Relaxed crystal structures

RbEuS2 (R-3m), relaxed in r2SCAN+rVV10:
{"group": "R-3m", "cell": {"a": 4.186, "c": 22.536}, "sites": [["Rb", "3a", 0, 0, 0], ["Eu", "3b", 0, 0, 0.5], ["S", "6c", 0, 0, 0.2315]]}

NaTiS2 (R-3m), relaxed in r2SCAN+rVV10:
{"group": "R-3m", "cell": {"a": 3.573, "c": 19.66}, "sites": [["Na", "3a", 0, 0, 0], ["Ti", "3b", 0, 0, 0.5], ["S", "6c", 0, 0, 0.2379]]}

RbZrS2 (R-3m), relaxed in r2SCAN+rVV10:
{"group": "R-3m", "cell": {"a": 3.746, "c": 23.097}, "sites": [["Rb", "3a", 0, 0, 0], ["Zr", "3b", 0, 0, 0.5], ["S", "6c", 0, 0, 0.231]]}

HgZn3 (R-3m), relaxed in r2SCAN+rVV10:
{"group": "R-3m", "cell": {"a": 3.01, "c": 25.534}, "sites": [["Hg", "3a", 0, 0, 0], ["Zn", "3b", 0, 0, 0.5], ["Zn", "6c", 0, 0, 0.2439]]}

HgCd3 (R-3m), relaxed in r2SCAN+rVV10:
{"group": "R-3m", "cell": {"a": 3.272, "c": 28.205}, "sites": [["Hg", "3a", 0, 0, 0], ["Cd", "3b", 0, 0, 0.5], ["Cd", "6c", 0, 0, 0.2498]]}

HgSn3 (R-3m), relaxed in r2SCAN+rVV10:
{"group": "R-3m", "cell": {"a": 3.243, "c": 34.703}, "sites": [["Sn", "3a", 0, 0, 0], ["Hg", "3b", 0, 0, 0.5], ["Sn", "6c", 0, 0, 0.0875]]}

Cs3Rb (R-3m), relaxed in r2SCAN+rVV10:
{"group": "R-3m", "cell": {"a": 5.287, "c": 55.201}, "sites": [["Cs", "3a", 0, 0, 0], ["Rb", "3b", 0, 0, 0.5], ["Cs", "6c", 0, 0, 0.0884]]}

Au3Hg (R-3m), relaxed in r2SCAN+rVV10:
{"group": "R-3m", "cell": {"a": 2.967, "c": 28.633}, "sites": [["Hg", "3a", 0, 0, 0], ["Au", "3b", 0, 0, 0.5], ["Au", "6c", 0, 0, 0.2474]]}

PtAu3 (R-3m), relaxed in r2SCAN+rVV10:
{"group": "R-3m", "cell": {"a": 2.848, "c": 28.379}, "sites": [["Pt", "3a", 0, 0, 0], ["Au", "3b", 0, 0, 0.5], ["Au", "6c", 0, 0, 0.2514]]}

Pt3Au (R-3m), relaxed in r2SCAN+rVV10:
{"group": "R-3m", "cell": {"a": 2.786, "c": 27.834}, "sites": [["Au", "3a", 0, 0, 0], ["Pt", "3b", 0, 0, 0.5], ["Pt", "6c", 0, 0, 0.2484]]}

PtAg3 (R-3m), relaxed in r2SCAN+rVV10:
{"group": "R-3m", "cell": {"a": 2.82, "c": 28.294}, "sites": [["Pt", "3a", 0, 0, 0], ["Ag", "3b", 0, 0, 0.5], ["Ag", "6c", 0, 0, 0.2507]]}

PdPtAg2 (R-3m), relaxed in r2SCAN+rVV10:
{"group": "R-3m", "cell": {"a": 2.79, "c": 27.973}, "sites": [["Pt", "3a", 0, 0, 0], ["Pd", "3b", 0, 0, 0.5], ["Ag", "6c", 0, 0, 0.249]]}

Pt2AgAu (R-3m), relaxed in r2SCAN+rVV10:
{"group": "R-3m", "cell": {"a": 2.791, "c": 28.349}, "sites": [["Au", "3a", 0, 0, 0], ["Ag", "3b", 0, 0, 0.5], ["Pt", "6c", 0, 0, 0.2494]]}
